Relaxed structures: Cmcm ScGe(001) on R3m Sb2TeSe2(0001)

6 cells of ScGe(001) on 8 of Sb2TeSe2(0001), with [110] along [41-50]; the film is strained by +1.8% and −4.8% in the plane and +2.4% along its normal. The learned potential PET-MAD placed the film on the substrate, for up to three pairs of terminations. DFT then relaxed up to 6 Å on each side of the interface, with the rest of the substrate held and the rest of the film rigid, and the same atoms of each slab alone.

The interface (42 Ge, 48 Sb, 42 Sc, 48 Se and 24 Te atoms), relaxed in r2SCAN+rVV10:
204
Lattice="-2.0567 10.6871 0 -10.2837 -3.5624 0 0 0 56" pbc="T T F"
Se -10.279 -1.188 7.383
Se -6.165 -1.188 7.383
Se -8.222 2.375 7.383
Se -4.108 2.375 7.383
Se -10.279 5.937 7.383
Se -6.165 5.937 7.383
Se -2.052 5.937 7.383
Se -4.108 9.499 7.383
Sb -8.225 0 8.879
Sb -4.111 0 8.879
Sb -10.281 3.562 8.879
Sb -6.168 3.562 8.879
Sb -2.054 3.562 8.879
Sb -12.338 7.124 8.879
Sb -8.225 7.124 8.879
Sb -4.111 7.124 8.879
Se -8.221 -2.372 10.709
Se -10.278 1.19 10.709
Se -6.165 1.19 10.709
Se -2.051 1.19 10.709
Se -8.221 4.752 10.709
Se -4.108 4.752 10.709
Se -6.165 8.315 10.709
Se -2.051 8.315 10.709
Sb -10.284 -1.187 12.558
Sb -6.17 -1.187 12.558
Sb -8.227 2.375 12.558
Sb -4.114 2.375 12.558
Sb -10.284 5.937 12.558
Sb -6.17 5.937 12.558
Sb -2.057 5.937 12.558
Sb -4.114 9.5 12.558
Te -8.227 0 14.328
Te -4.114 0 14.328
Te 0 0 14.328
Te -10.284 3.562 14.328
Te -6.17 3.562 14.328
Te -2.057 3.562 14.328
Te -8.227 7.125 14.328
Te -4.114 7.125 14.328
Se -8.227 -2.375 17.316
Se -10.284 1.188 17.316
Se -6.17 1.188 17.316
Se -2.057 1.188 17.316
Se -8.227 4.75 17.316
Se -4.114 4.75 17.316
Se -6.17 8.312 17.316
Se -2.057 8.312 17.316
Sb -10.284 -1.187 18.823
Sb -6.17 -1.187 18.823
Sb -8.227 2.375 18.823
Sb -4.114 2.375 18.823
Sb -10.284 5.937 18.823
Sb -6.17 5.937 18.823
Sb -2.057 5.937 18.823
Sb -4.114 9.5 18.823
Se -8.227 0 20.629
Se -4.114 0 20.629
Se 0 0 20.629
Se -10.284 3.562 20.629
Se -6.17 3.562 20.629
Se -2.057 3.562 20.629
Se -8.227 7.125 20.629
Se -4.114 7.125 20.629
Sb -8.227 -2.375 22.477
Sb -10.284 1.188 22.477
Sb -6.17 1.188 22.477
Sb -2.057 1.188 22.477
Sb -8.227 4.75 22.477
Sb -4.114 4.75 22.477
Sb -6.17 8.312 22.477
Sb -2.057 8.312 22.477
Te -10.284 -1.187 24.247
Te -6.17 -1.187 24.247
Te -8.227 2.375 24.247
Te -4.114 2.375 24.247
Te -10.284 5.937 24.247
Te -6.17 5.937 24.247
Te -2.057 5.937 24.247
Te -4.114 9.5 24.247
Se -8.227 0 27.235
Se -4.114 0 27.235
Se 0 0 27.235
Se -10.284 3.562 27.235
Se -6.17 3.562 27.235
Se -2.057 3.562 27.235
Se -8.227 7.125 27.235
Se -4.114 7.125 27.235
Sb -8.227 -2.375 28.742
Sb -10.284 1.188 28.742
Sb -6.17 1.188 28.742
Sb -2.057 1.188 28.742
Sb -8.227 4.75 28.742
Sb -4.114 4.75 28.742
Sb -6.17 8.312 28.742
Sb -2.057 8.312 28.742
Se -10.213 -1.271 30.49
Se -2.166 5.92 30.497
Se -10.3 6.04 30.483
Se -6.028 -1.156 30.604
Se -8.257 2.302 30.577
Se -6.278 5.957 30.616
Se -4.122 9.571 30.607
Se -4.063 2.312 30.695
Sb -4.04 0.048 32.089
Sb -8.559 0.072 32.094
Sb -10.548 3.546 32.278
Sb -8.254 7.027 32.471
Sb -4.337 7.047 32.514
Sb -6.168 3.49 32.709
Sb -0.912 4.363 32.943
Sb -2.056 10.592 32.864
Te -8.441 4.65 34.152
Te -4.139 4.753 34.257
Te -2.185 8.055 34.335
Te -5.908 1.202 34.505
Te -1.869 1.317 34.495
Te -6.283 8.087 34.523
Te -8.205 -2.507 34.559
Te -9.693 1.355 35.292
Sc -0.07 0.062 36.655
Sc -3.799 0.66 36.71
Sc -8.585 6.57 36.685
Sc -4.875 6.081 36.813
Ge -6.022 -1.11 37.009
Sc -7.416 1.339 37
Ge -6.988 4.279 37.034
Ge -10.805 4.907 37.026
Ge -4.306 9.001 36.99
Ge -9.862 -0.596 37.112
Ge -3.232 3.727 37.064
Sc -1.188 5.641 37.252
Ge -1.985 -0.018 38.863
Ge -5.681 0.537 38.926
Ge -6.813 5.917 38.889
Ge -10.558 6.537 38.875
Sc -6.291 8.668 38.946
Sc -7.963 -1.411 38.957
Ge -9.507 1.159 38.955
Sc -1.558 2.752 39.013
Sc -5.268 3.326 38.973
Sc -9.035 3.952 38.955
Ge -3.146 5.326 39.007
Sc -2.555 8.122 38.973
Sc -10.301 -3.346 40.873
Ge -6.04 -1.233 40.901
Ge -9.814 -0.632 40.869
Sc -3.773 0.802 40.901
Sc -7.536 1.394 40.894
Sc -11.338 2.002 40.902
Ge -3.324 3.527 40.929
Ge -7.079 4.12 40.901
Ge -10.851 4.732 40.885
Sc -4.854 6.168 40.932
Sc -8.587 6.736 40.893
Ge -4.344 8.889 40.895
Sc -8.01 -1.364 42.83
Ge -1.984 0.052 42.829
Ge -5.754 0.645 42.829
Ge -9.525 1.239 42.829
Sc -1.497 2.792 42.83
Sc -5.268 3.386 42.83
Sc -9.039 3.979 42.83
Ge -3.012 5.395 42.829
Ge -6.783 5.989 42.829
Ge -10.553 6.582 42.829
Sc -2.526 8.135 42.83
Sc -6.296 8.729 42.83
Sc -10.29 -3.263 44.725
Ge -6.039 -1.129 44.735
Ge -9.81 -0.535 44.735
Sc -3.777 0.893 44.725
Sc -7.548 1.487 44.725
Sc -11.318 2.081 44.725
Ge -3.297 3.621 44.735
Ge -7.068 4.215 44.735
Ge -10.838 4.808 44.735
Sc -4.805 6.237 44.725
Sc -8.576 6.831 44.725
Ge -4.325 8.964 44.735
Sc -7.997 -1.263 46.702
Ge -1.966 0.119 46.665
Ge -5.737 0.712 46.665
Ge -9.507 1.306 46.665
Sc -1.484 2.893 46.702
Sc -5.255 3.487 46.702
Sc -9.025 4.081 46.702
Ge -2.994 5.462 46.665
Ge -6.765 6.056 46.665
Ge -10.536 6.65 46.665
Sc -2.513 8.237 46.702
Sc -6.283 8.83 46.702
Sc -10.282 -3.226 48.526
Sc -3.769 0.93 48.526
Sc -7.539 1.523 48.526
Sc -11.31 2.117 48.526
Sc -4.797 6.273 48.526
Sc -8.568 6.867 48.526
Ge -5.983 -0.822 48.687
Ge -9.754 -0.228 48.687
Ge -3.241 3.928 48.687
Ge -7.012 4.522 48.687
Ge -10.782 5.115 48.687
Ge -4.269 9.272 48.687

The strained slab of Cmcm ScGe(001) alone (42 Ge and 42 Sc atoms), relaxed in r2SCAN+rVV10:
84
Lattice="-2.0567 10.6871 0 -10.2837 -3.5624 0 0 0 25.6" pbc="T T F"
Ge -6.016 -0.899 6.917
Ge -9.786 -0.305 6.918
Ge -3.273 3.851 6.918
Ge -7.045 4.445 6.918
Ge -10.815 5.038 6.918
Ge -4.301 9.194 6.918
Sc -10.303 -3.283 7.078
Sc -3.79 0.872 7.077
Sc -7.561 1.466 7.078
Sc -11.332 2.06 7.078
Sc -4.819 6.216 7.077
Sc -8.589 6.81 7.078
Sc -8.022 -1.347 8.913
Ge -1.992 0.017 8.927
Ge -5.763 0.61 8.927
Ge -9.534 1.204 8.928
Sc -1.509 2.809 8.913
Sc -5.28 3.403 8.912
Sc -9.05 3.996 8.913
Ge -3.021 5.36 8.928
Ge -6.791 5.954 8.928
Ge -10.562 6.548 8.928
Sc -2.537 8.152 8.913
Sc -6.308 8.746 8.913
Sc -10.316 -3.364 10.882
Ge -6.072 -1.245 10.872
Ge -9.843 -0.651 10.872
Sc -3.803 0.792 10.882
Sc -7.573 1.386 10.882
Sc -11.344 1.98 10.882
Ge -3.33 3.505 10.872
Ge -7.101 4.099 10.872
Ge -10.871 4.693 10.872
Sc -4.831 6.136 10.882
Sc -8.602 6.73 10.882
Ge -4.358 8.849 10.872
Sc -8.032 -1.433 12.801
Ge -2.005 -0.017 12.8
Ge -5.776 0.577 12.8
Ge -9.547 1.17 12.8
Sc -1.519 2.723 12.801
Sc -5.29 3.317 12.801
Sc -9.061 3.911 12.801
Ge -3.034 5.326 12.8
Ge -6.804 5.92 12.8
Ge -10.575 6.514 12.8
Sc -2.548 8.067 12.801
Sc -6.318 8.66 12.801
Sc -10.312 -3.332 14.697
Ge -6.061 -1.198 14.706
Ge -9.832 -0.604 14.706
Sc -3.799 0.825 14.697
Sc -7.569 1.418 14.697
Sc -11.34 2.012 14.697
Ge -3.319 3.552 14.706
Ge -7.09 4.146 14.706
Ge -10.86 4.74 14.706
Sc -4.827 6.168 14.697
Sc -8.598 6.762 14.697
Ge -4.347 8.896 14.706
Ge -1.988 0.05 16.636
Ge -5.758 0.644 16.636
Ge -9.529 1.237 16.636
Ge -3.016 5.394 16.636
Ge -6.787 5.987 16.636
Ge -10.557 6.581 16.636
Sc -8.019 -1.332 16.673
Sc -1.506 2.825 16.673
Sc -5.277 3.418 16.673
Sc -9.047 4.012 16.673
Sc -2.534 8.168 16.673
Sc -6.305 8.762 16.673
Sc -10.304 -3.295 18.497
Sc -3.791 0.861 18.497
Sc -7.561 1.455 18.497
Sc -11.332 2.049 18.497
Sc -4.819 6.205 18.497
Sc -8.59 6.798 18.497
Ge -6.005 -0.89 18.657
Ge -9.776 -0.297 18.657
Ge -3.263 3.859 18.657
Ge -7.034 4.453 18.657
Ge -10.804 5.047 18.657
Ge -4.291 9.203 18.657
